Relaxed surfaces of ScTa12S8As8 (R3m)

Miller indices refer to the conventional cell with roughly a = 6.7 Å, c = 39.3 Å. A slab's termination, or an adsorbate's site, needn't be the most stable one. Unless it was free, the lattice is the bulk crystal's, which may come from another functional.

A (01-12) slab (16 As, 16 S, 2 Sc and 24 Ta atoms), relaxed in r2SCAN with the first 23 atoms held:
58
Lattice="6.7565 0 0 0 13.836 0 0 0 25.7057" pbc="T T F"
Ta 1.663 8.332 10.802
Ta 5.093 8.332 10.802
As 1.694 2.78 11.216
As 5.062 2.78 11.216
Ta 0 0.84 11.665
Ta 3.378 0.828 11.675
As 1.694 6.098 12.191
As 5.062 6.098 12.191
Ta 0 4.164 12.642
Ta 3.378 4.165 12.638
S 1.69 9.25 13.119
S 5.066 9.25 13.119
S 0 12.647 13.064
S 3.378 12.64 13.1
Ta 0 7.474 13.615
Ta 3.378 7.494 13.651
As 0 1.953 14.031
As 3.378 1.959 14.027
Ta 1.7 0.008 14.464
Ta 5.057 0.008 14.464
Sc 0 10.627 14.541
As 0 5.271 15.006
As 3.378 5.264 14.998
S 3.378 0.595 7.42
S 1.726 10.702 7.372
S 5.031 10.702 7.372
S 0 0.589 7.498
As 0 3.736 8.325
As 3.378 3.692 8.322
Ta 3.378 9.263 8.384
Ta 0 9.367 8.408
Sc 3.378 12.393 8.746
Ta 1.653 1.7 8.855
Ta 5.103 1.7 8.855
As 3.378 6.924 9.216
As 0 6.963 9.166
Ta 1.688 4.977 9.838
Ta 5.068 4.977 9.838
S 1.674 13.48 10.266
S 5.082 13.48 10.266
S 0 10.194 10.535
S 3.378 10.183 10.515
Ta 1.684 3.374 15.601
Ta 5.073 3.374 15.601
S 1.76 11.654 15.913
S 4.997 11.654 15.913
S 0 8.442 15.988
S 3.378 8.445 16.021
Ta 1.705 6.7 16.241
Ta 5.051 6.7 16.241
Ta 0 13.064 16.824
Ta 3.378 13.128 16.849
As 1.67 1.116 17.108
As 5.087 1.116 17.108
Ta 0 2.872 17.84
Ta 3.378 2.854 17.827
As 1.693 4.793 17.989
As 5.063 4.793 17.989

A (20-25) slab (32 As, 32 S, 4 Sc and 48 Ta atoms), relaxed in r2SCAN with the first 45 atoms held:
116
Lattice="6.7565 0 0 -3.3783 28.2839 0 0 0 25.7888" pbc="T T F"
S 1.658 10.957 10.93
S 5.099 10.957 10.93
S 0 25.096 10.911
S 3.378 25.08 10.879
As 1.684 4.148 11.33
As 5.073 4.148 11.33
Ta 0 12.745 11.293
Ta 3.378 12.74 11.308
As 0 18.293 11.339
As 3.378 18.283 11.336
Ta -1.678 26.876 11.29
Ta 1.678 26.876 11.29
Ta -1.715 20.267 11.631
Ta 1.715 20.267 11.631
Ta 0 6.14 11.673
Ta 3.378 6.102 11.655
As 1.684 0.902 12.523
As 5.072 0.902 12.523
As 0 15.047 12.531
As 3.378 15.049 12.524
Ta 0 2.862 12.841
Ta 3.378 2.863 12.845
Ta -1.686 17.006 12.846
Ta 1.686 17.006 12.846
S 3.378 8.243 12.948
S 0 8.254 12.942
S -1.688 22.385 12.946
S 1.688 22.385 12.946
Sc 3.378 24.338 13.268
S 0 11.947 13.625
S 3.378 11.963 13.658
S -1.658 26.108 13.676
S 1.658 26.108 13.676
Ta 1.7 13.743 14.036
Ta 5.057 13.743 14.036
Ta 0 27.896 14.039
As 0 5.15 14.082
As 3.378 5.16 14.085
As -1.684 19.299 14.077
As 1.684 19.299 14.077
Ta 3.378 27.891 14.054
Ta 1.663 7.133 14.377
Ta 5.093 7.133 14.377
Ta 0 21.291 14.419
Ta 3.378 21.252 14.401
S 0 11.692 7.096
S 0 6.092 7.486
S 3.378 6.097 7.484
S -1.644 20.457 7.523
S 1.644 20.457 7.523
S -1.657 24.468 7.621
S 1.657 24.468 7.621
Sc 0 22.331 7.917
S 3.378 10.134 8.03
As 0 3.015 8.494
As 3.378 3.016 8.498
As -1.7 17.267 8.496
As 1.7 17.267 8.496
Ta 1.722 11.765 8.711
Ta 5.034 11.765 8.711
Ta 3.378 25.79 8.709
Ta 0 25.819 8.756
Ta 1.693 5.108 8.864
Ta 5.064 5.108 8.864
Ta 0 19.27 8.948
Ta 3.378 19.345 8.962
As 1.715 14.073 9.621
As 5.042 14.073 9.621
As 3.378 28.145 9.605
As 0 28.178 9.583
Ta 1.682 1.87 10.094
Ta 5.074 1.87 10.094
Ta 0 16.056 10.087
Ta 3.378 16.064 10.094
S 1.686 7.208 10.182
S 5.071 7.208 10.182
S 0 21.4 10.238
S 3.378 21.408 10.224
Sc 3.378 9.163 10.417
As 0 1.897 15.224
As 3.378 1.887 15.229
As -1.691 16.029 15.225
As 1.691 16.029 15.225
S 1.693 9.447 15.646
Ta 3.378 17.969 15.61
Ta 1.689 3.832 15.726
Ta 5.068 3.831 15.724
S 5.065 9.444 15.651
Ta 0 17.962 15.678
S 0 23.53 15.693
S 3.378 23.329 15.848
Sc 0 11.357 15.928
S 0 27.114 16.487
S 3.378 27.095 16.467
Ta 1.679 0.569 16.589
Ta 5.078 0.569 16.588
Ta 3.375 8.039 16.624
S 1.745 13.025 16.563
S 5.011 13.025 16.563
Ta 0 14.76 16.639
Ta 0.005 8.067 16.687
Ta 3.378 14.847 16.694
As 3.378 20.272 16.826
Ta -1.403 21.941 16.787
Ta 1.403 21.941 16.787
As 1.687 6.217 17.095
As 5.071 6.216 17.08
Ta -1.476 18.883 17.84
Ta 1.476 18.883 17.84
Ta 0 4.514 17.909
Ta 3.379 4.514 17.918
As 1.69 2.596 18.197
As 5.068 2.596 18.196
As 0 16.815 18.151
As 3.378 17.07 18.158
As 0 20.886 18.714

A (10-14) slab (24 As, 24 S, 3 Sc and 36 Ta atoms), relaxed in r2SCAN with the first 32 atoms held:
87
Lattice="6.7565 0 0 0 15.3976 0 0 0 29.2135" pbc="T T F"
As 3.378 12.142 11.674
As 0 12.152 11.674
S 1.688 1.067 12.526
S 5.068 1.067 12.526
Sc 3.378 3.046 12.495
S 1.658 4.861 12.58
S 5.099 4.861 12.58
Ta 0 6.685 12.619
Ta 3.378 6.683 12.634
As 0 9.171 13.426
As 3.378 9.172 13.419
Ta 1.686 11.154 13.387
Ta 5.07 11.154 13.387
Ta 3.378 0.213 14.16
Ta 0 0.253 14.17
As 1.684 13.63 14.189
As 5.073 13.63 14.189
S 0 2.56 15.043
S 3.378 2.55 15.05
S 0 6.316 15.056
S 3.378 6.337 15.085
Ta 1.7 8.156 15.14
Ta 5.057 8.156 15.14
As 1.684 10.649 15.941
As 5.072 10.649 15.941
Ta 0 12.634 15.905
Ta 3.378 12.636 15.908
Ta 1.663 1.713 16.654
Ta 5.093 1.713 16.654
As 0 15.107 16.718
As 3.378 15.117 16.719
Sc 0 6.011 17.539
S 1.627 2.158 6.972
S 5.13 2.158 6.972
S 1.64 13.63 7.531
S 5.116 13.63 7.531
Sc 0 0.165 7.629
Ta 3.378 3.571 7.829
Ta 0 3.706 7.942
As 3.378 6.046 7.923
As 0 6.254 8.169
Ta 1.996 8.123 8.509
Ta 4.76 8.123 8.509
As 1.703 10.632 8.948
As 5.054 10.632 8.948
Ta 0 12.696 9.126
Ta 3.378 12.782 9.124
Ta 1.748 5.204 10.042
Ta 5.008 5.204 10.042
S 3.378 15.02 10.036
S 3.378 3.256 10.094
S 0 15.014 10.057
S 0 3.373 10.208
Ta 0 9.708 10.827
Ta 3.378 9.675 10.827
As 1.684 7.686 10.924
As 5.072 7.686 10.924
Ta 1.717 14.145 11.624
Ta 5.04 14.145 11.624
S 1.694 4.021 17.614
S 5.062 4.021 17.614
S 1.723 7.83 17.645
S 5.034 7.83 17.645
Ta 0 9.651 17.692
Ta 3.378 9.661 17.706
As 0 12.132 18.432
As 3.378 12.137 18.435
Ta 1.689 14.114 18.469
Ta 5.068 14.114 18.469
As 1.694 1.151 19.213
As 5.062 1.151 19.213
Ta 0 3.131 19.286
Ta 3.378 3.164 19.29
Ta 1.69 11.115 20.03
Ta 5.066 11.115 20.03
S 0 5.543 20.126
S 0 9.36 20.231
S 3.378 9.363 20.235
S 3.378 5.528 20.309
Ta 0 0.006 20.759
Ta 3.378 0.037 20.784
As 1.697 13.513 21.118
As 5.059 13.513 21.118
Ta 1.619 4.269 21.408
Ta 5.138 4.269 21.408
As 0 2.364 21.932
As 3.378 2.428 21.893

A (01-15) slab (24 As, 24 S, 3 Sc and 36 Ta atoms), relaxed in r2SCAN with the first 33 atoms held:
87
Lattice="6.7565 0 0 3.3783 16.4719 0 0 0 28.662" pbc="T T F"
As 5.072 9.455 11.781
As 8.441 9.455 11.781
S 3.378 5.093 12.166
S 6.757 5.075 12.197
Sc 3.378 2.691 12.866
Ta 5.042 14.815 13.284
Ta 8.471 14.815 13.284
S 3.378 0.148 13.419
S 6.757 0.158 13.425
Ta 3.378 10.269 13.593
Ta 6.757 10.271 13.59
As 5.073 12.242 13.828
As 8.44 12.242 13.828
Ta 1.678 5.742 13.889
Ta 5.078 5.742 13.889
As 3.378 7.717 14.146
As 6.757 7.724 14.144
S 1.658 3.329 14.567
S 5.099 3.329 14.567
Ta 3.378 13.05 15.636
Ta 6.757 13.056 15.677
S 5.068 14.888 15.776
S 8.445 14.888 15.776
Ta 5.064 8.536 15.952
Ta 8.449 8.536 15.952
As 3.378 10.504 16.193
As 6.757 10.501 16.183
Ta 3.378 3.999 16.262
Ta 6.757 4.014 16.258
As 1.694 5.99 16.496
As 5.062 5.99 16.496
S 3.378 1.61 16.913
S 6.757 1.629 16.881
S 3.378 2.155 7.139
S 6.756 8.324 7.505
S 3.378 8.443 7.557
S 6.757 3.381 8.231
Sc 6.757 6.048 8.451
Ta 1.734 1.711 8.772
Ta 5.022 1.711 8.772
As 5.036 15.669 8.847
As 8.477 15.669 8.847
Ta 3.378 13.707 9.08
Ta 6.757 13.724 9.086
Ta 5.044 9.111 9.185
Ta 8.469 9.111 9.185
As 3.378 11.189 9.229
As 6.757 11.174 9.164
S 1.745 6.731 9.92
S 5.011 6.731 9.92
Ta 3.378 0.014 10.875
Ta 6.757 0.012 10.936
S 1.678 1.863 11.132
S 5.078 1.863 11.132
Ta 5.078 11.973 11.169
Ta 8.435 11.973 11.169
As 3.378 13.943 11.521
As 6.757 13.956 11.529
Ta 3.378 7.478 11.562
Ta 6.757 7.458 11.566
Sc 3.378 15.694 17.596
Ta 5.09 11.332 18.024
Ta 8.423 11.332 18.024
S 3.378 13.145 18.15
S 6.756 13.146 18.155
Ta 3.378 6.799 18.349
Ta 6.757 6.797 18.342
As 5.067 8.778 18.514
As 8.446 8.778 18.514
Ta 1.696 2.294 18.65
Ta 5.061 2.294 18.65
As 3.378 4.294 18.847
As 6.757 4.289 18.844
S 5.108 16.278 19.341
S 8.405 16.278 19.341
Ta 3.378 9.638 20.208
Ta 6.757 9.644 20.203
Ta 1.685 5.268 20.504
Ta 5.071 5.268 20.504
S 5.066 11.365 20.585
S 8.447 11.365 20.585
Ta 6.756 0.928 20.664
Ta 3.378 0.967 20.665
As 3.378 7.13 21.047
As 6.757 7.135 21.032
As 1.671 2.757 21.346
As 5.086 2.757 21.346

A (12-35) slab (40 As, 40 S, 5 Sc and 60 Ta atoms), relaxed in r2SCAN with the first 52 atoms held:
145
Lattice="13.836 0 0 1.6497 17.7997 0 0 0 25.447" pbc="T T F"
S 12.647 3.328 10.8
S 13.456 12.182 10.84
Ta 7.474 3.154 11.323
Ta 8.332 12.032 11.309
S 9.25 4.914 11.386
S 10.074 13.813 11.388
Ta 4.165 6.668 11.462
Ta 4.988 15.563 11.466
Ta 13.844 1.273 11.592
As 6.098 8.407 11.568
Ta 14.676 10.181 11.604
As 6.914 17.312 11.57
As 1.953 3.023 11.718
As 2.78 11.93 11.712
S 12.64 6.522 11.9
S 13.456 15.447 11.925
Sc 10.627 2.862 12.202
Ta 7.494 6.349 12.423
Ta 8.332 15.286 12.391
Ta 3.338 0.975 12.533
S 9.25 8.118 12.451
Ta 4.164 9.873 12.531
S 10.086 17.018 12.455
As 5.271 2.715 12.644
As 6.098 11.623 12.637
Ta 13.844 4.5 12.665
Ta 14.664 13.384 12.679
As 1.959 6.23 12.78
As 2.78 15.127 12.774
S 12.647 9.74 12.931
S 11.807 0.793 12.971
Ta 6.682 0.644 13.44
S 8.425 2.425 13.519
Ta 7.474 9.566 13.454
S 9.25 11.326 13.517
Ta 3.338 4.175 13.597
Ta 4.165 13.08 13.593
As 5.264 5.924 13.701
Ta 13.844 7.685 13.723
As 6.098 14.819 13.699
Ta 14.676 16.592 13.735
As 1.13 0.542 13.843
As 1.953 9.435 13.849
S 12.64 12.934 14.031
S 11.807 4.059 14.056
Sc 10.627 9.274 14.333
Ta 6.682 3.898 14.522
S 8.436 5.63 14.586
Ta 7.494 12.76 14.554
S 9.25 14.53 14.582
Ta 3.338 7.387 14.664
Ta 4.164 16.284 14.662
As 3.206 7.94 7.433
As 4.014 16.829 7.434
S 13.509 2.574 7.593
S 14.309 11.484 7.602
S 9.947 4.433 7.985
S 10.766 13.353 7.973
As 7.065 7.804 8.142
As 7.867 16.686 8.147
As 2.923 2.359 8.365
Ta 4.948 6.471 8.445
As 3.747 11.263 8.386
Ta 5.748 15.361 8.445
Ta 0.84 0.794 8.545
Ta 1.677 9.72 8.533
Ta 8.154 3.012 8.601
S 13.619 5.796 8.596
Ta 9.073 11.836 8.618
S 14.381 14.686 8.637
As 6.01 1.931 9.191
As 6.865 10.869 9.198
Ta 4.069 0.164 9.33
Ta 8.266 5.732 9.296
S 10.076 7.449 9.272
Ta 4.917 9.072 9.335
Ta 9.112 14.62 9.317
S 10.921 16.317 9.289
Ta 0.866 3.694 9.432
As 2.837 5.488 9.546
Ta 1.634 12.605 9.461
As 3.647 14.382 9.558
S 12.676 0.061 9.719
S 13.524 8.962 9.717
Sc 11.512 5.522 9.821
Sc 12.316 14.324 9.948
S 9.28 1.715 10.283
Ta 8.323 8.863 10.268
S 10.127 10.597 10.316
Ta 9.158 17.703 10.292
Ta 4.132 3.413 10.408
Ta 4.957 12.318 10.406
As 6.035 5.201 10.475
Ta 0.843 6.935 10.549
As 6.863 14.096 10.467
Ta 1.648 15.833 10.555
As 2.758 8.728 10.691
As 3.572 17.618 10.697
As 4.438 0.21 14.749
Ta 13.061 2.041 14.661
Ta 13.851 10.957 14.67
As 5.268 9.089 14.772
As 1.153 3.631 14.91
As 1.984 12.544 14.93
S 12.005 7.538 15.495
S 12.864 16.483 15.529
Ta 13.145 5.294 15.675
Ta 6.716 6.979 15.658
S 8.43 8.798 15.674
Ta 13.891 14.131 15.701
Ta 7.496 15.934 15.664
S 9.291 17.674 15.665
As 4.38 3.359 15.874
Ta 3.245 10.377 15.938
As 5.182 12.253 15.853
Ta 2.404 1.461 15.955
As 1.192 6.999 16.037
As 2.005 15.821 16.032
S 11.954 10.7 16.406
Sc 10.667 15.501 16.378
Ta 5.882 1.398 16.501
Ta 6.683 10.332 16.522
S 11.485 1.981 16.649
Ta 2.514 4.917 16.561
Ta 13.814 9.158 16.643
Ta 3.336 13.771 16.637
Ta 13.162 0.273 16.673
S 7.699 3.005 16.692
S 8.562 11.86 16.753
As 4.388 6.563 17.04
As 5.241 15.406 17.028
Ta 6.974 13.546 17.225
Ta 6.159 4.722 17.295
Ta 13.418 3.227 17.351
Ta 13.749 11.997 17.372
Ta 2.695 8.361 17.641
S 12.289 13.911 17.592
Ta 3.553 17.169 17.619
S 8.625 15.225 17.827
S 7.695 6.325 17.865
As 4.207 0.453 18.018
S 12.248 5.128 17.954
As 4.972 9.474 18.061
As 1.582 10.453 18.391
As 0.957 1.487 18.482

A (11-23) slab (32 As, 32 S, 4 Sc and 48 Ta atoms), relaxed in r2SCAN with the first 40 atoms held:
116
Lattice="11.7026 0 0 -1.9504 13.6978 0 0 0 28.0565" pbc="T T F"
Ta 0.973 4.345 11.989
Ta 6.825 4.344 11.994
Sc 3.901 11.29 12.016
As 4.879 6.018 12.423
As 10.73 6.021 12.413
S 0 12.768 12.392
S 5.888 12.764 12.391
Ta 3.888 0.562 12.772
Ta 9.752 0.571 12.774
Ta 6.841 7.723 12.825
Ta 0.99 7.711 12.875
As 1.95 2.256 13.203
As 7.796 2.252 13.202
S -0.975 9.205 13.227
S 4.877 9.204 13.229
Ta 3.904 3.928 13.629
Ta 9.752 3.928 13.628
S 8.759 12.355 13.998
As 1.95 5.595 14.053
As 7.796 5.603 14.055
S 2.908 12.34 14.059
Ta 0.981 0.148 14.398
Ta 6.833 0.143 14.419
Ta 3.871 7.301 14.487
Ta 9.752 7.272 14.479
As 4.879 1.836 14.834
As 10.73 1.834 14.844
S 1.95 8.799 14.868
S 7.8 8.788 14.865
Ta 0.973 3.511 15.268
Ta 6.825 3.512 15.263
Sc 9.752 10.457 15.29
As 4.879 5.188 15.687
As 10.73 5.185 15.697
S 0.036 11.931 15.665
S 5.851 11.935 15.666
Ta 1.95 13.436 16.048
Ta 7.789 13.427 16.046
Ta 0.99 6.89 16.099
Ta 6.841 6.878 16.149
S 10.719 0.233 7.363
As 7.766 6.973 7.375
S 1.581 9.838 7.64
As 10.553 3.567 7.965
As 4.768 3.566 8.061
S 7.74 10.648 8.19
Ta 0.642 1.72 8.294
Ta 6.462 1.691 8.295
Ta 9.185 8.807 8.262
Ta 3.508 8.814 8.405
Ta 6.775 5.139 8.797
As 4.81 6.809 8.946
Sc 9.688 12.163 8.875
As -0.955 6.926 8.96
S 0.156 13.567 9.005
Ta 0.677 5.014 9.067
S 5.842 13.572 9.058
Ta 4.045 1.423 9.535
Ta 9.807 1.37 9.472
Ta 1.037 8.525 9.619
Ta 6.849 8.494 9.615
S -0.969 10.029 9.827
As 2.048 3.09 9.902
As 7.842 3.092 9.896
S 4.858 10.07 9.911
Ta 3.953 4.747 10.323
Ta 9.807 4.784 10.301
S 2.911 13.169 10.714
As 1.988 6.405 10.794
As 7.8 6.394 10.785
S 8.731 13.145 10.834
Ta 0.97 0.954 11.112
Ta 6.818 0.986 11.124
Ta 3.892 8.111 11.214
Ta 9.714 8.132 11.166
As 4.886 2.685 11.601
As 10.724 2.67 11.559
S 1.913 9.635 11.626
S 7.782 9.623 11.586
As 7.785 1.424 16.443
As 1.944 1.423 16.484
S -0.968 8.365 16.497
S 4.862 8.382 16.509
Ta 9.759 3.096 16.911
Ta 3.933 3.062 16.968
S 2.944 11.486 17.24
As 1.997 4.794 17.285
As 7.836 4.767 17.323
S 8.774 11.521 17.37
Ta 4.944 12.973 17.644
Ta -0.959 13.002 17.685
Ta 3.994 6.455 17.797
Ta 9.798 6.489 17.802
S 1.993 7.957 18.141
As 4.858 0.913 18.225
As 10.793 1.035 18.171
S 7.875 7.997 18.165
Ta 6.86 2.66 18.498
Ta 1.056 2.76 18.563
Sc 3.823 9.705 18.82
S -0.087 11.001 18.797
S 5.928 10.972 18.929
Ta 7.355 12.797 18.938
Ta 6.586 6.204 19.046
As 4.923 4.245 19.142
As 10.686 4.34 19.113
Ta 1.685 12.403 19.145
Ta 0.871 6.086 19.227
Ta 9.277 2.394 19.67
S -0.91 7.481 19.839
Ta 3.359 2.332 19.87
S 4.838 7.604 19.893
As 1.719 0.414 20.032
As 7.568 0.604 20.156
As 2.047 4.311 20.666
S 2.855 11.135 20.658
